Relaxed crystal structures

TlLaO3 (P21/m), relaxed in r2SCAN:
{"group": "P2_1/m", "cell": {"a": 5.823, "b": 3.969, "c": 8.127, "beta": 101.91}, "sites": [["Tl", "2e", 0.1181, 0.25, 0.1618], ["La", "2e", 0.2763, 0.25, 0.6162], ["O", "2e", 0.093, 0.25, 0.893], ["O", "2e", 0.445, 0.25, 0.3454], ["O", "2e", 0.9538, 0.25, 0.3799]]}

TlBa2PaO6 (P21/c), relaxed in r2SCAN:
{"group": "P2_1/n", "cell": {"a": 6.193, "b": 6.168, "c": 8.718, "beta": 90.04}, "sites": [["Ba", "4e", 0.9945, 0.5188, 0.2508], ["Tl", "2d", 0, 0, 0.5], ["Pa", "2a", 0, 0, 0], ["O", "4e", 0.0697, 0.9878, 0.2434], ["O", "4e", 0.7314, 0.7808, 0.0361], ["O", "4e", 0.2189, 0.731, 0.9618]]}

TlRa2PaO6 (R-3), relaxed in r2SCAN:
{"group": "R-3", "cell": {"a": 6.257, "c": 15.226}, "sites": [["Ra", "6c", 0, 0, 0.2503], ["Tl", "3b", 0, 0, 0.5], ["Pa", "3a", 0, 0, 0], ["O", "18f", 0.1995, 0.3248, 0.0814]]}

Ra4Pa2O9 (P21/c), no spin, relaxed in r2SCAN:
{"group": "P2_1/c", "cell": {"a": 15.997, "b": 6.492, "c": 11.172, "beta": 89.91}, "sites": [["Ra", "2a", 0, 0, 0], ["Ra", "2b", 0.5, 0, 0], ["Pa", "4e", 0.3268, -0.0026, 0.6589], ["Pa", "4e", 0.1717, 0.0041, 0.3271], ["Ra", "4e", 0.079, 0.5349, 0.1673], ["Ra", "4e", 0.4127, 0.5293, 0.8333], ["Ra", "4e", 0.7481, 0.5244, 0.5092], ["O", "4e", 0.128, 0.9703, 0.1511], ["O", "4e", 0.4312, 0.9686, 0.7763], ["O", "4e", 0.7799, 0.9795, 0.4792], ["O", "4e", 0.9052, 0.7667, 0.146], ["O", "4e", 0.2545, 0.7783, 0.7811], ["O", "4e", 0.6067, 0.8059, 0.4573], ["O", "4e", 0.0708, 0.6836, 0.8838], ["O", "4e", 0.3722, 0.7473, 0.5571], ["O", "4e", 0.7246, 0.7194, 0.2387]]}

Ra4Pa2O9 (P63/m), no spin, relaxed in r2SCAN:
{"group": "P6_3/m", "cell": {"a": 6.534, "c": 17.271}, "sites": [["Ra", "2b", 0, 0, 0], ["Ra", "2a", 0, 0, 0.25], ["Ra", "4f", "1/3", "2/3", 0.8681], ["Pa", "4f", "1/3", "2/3", 0.1558], ["O", "6h", 0.5438, 0.9527, 0.25], ["O", "12i", 0.0812, 0.3491, 0.1047]]}

TlPO4 (Cmcm), relaxed in r2SCAN:
{"group": "Cmcm", "cell": {"a": 5.441, "b": 8.094, "c": 7.151}, "sites": [["Tl", "4a", 0, 0, 0], ["P", "4c", 0, 0.3547, 0.25], ["O", "8f", 0, 0.2578, 0.0673], ["O", "8g", 0.2335, 0.4671, 0.25]]}

TlRa2PaO6 (C2/m), relaxed in r2SCAN:
{"group": "C2/m", "cell": {"a": 10.809, "b": 6.234, "c": 6.27, "beta": 125.43}, "sites": [["Tl", "2a", 0, 0, 0], ["Ra", "4i", 0.2504, 0, 0.7522], ["Pa", "2d", 0, 0.5, 0.5], ["O", "4i", 0.2562, 0, 0.301], ["O", "8j", 0.0235, 0.2559, 0.7671]]}

TlRa2PaO6 (P63mc), relaxed in r2SCAN:
{"group": "P6_3mc", "cell": {"a": 6.293, "c": 10.737}, "sites": [["Ra", "2a", 0, 0, 0], ["Ra", "2b", "1/3", "2/3", 0.3073], ["Pa", "2b", "1/3", "2/3", 0.6822], ["Tl", "2b", "1/3", "2/3", 0.9635], ["O", "6c", 0.5053, 0.4947, 0.0666], ["O", "6c", 0.1776, 0.8224, 0.812]]}
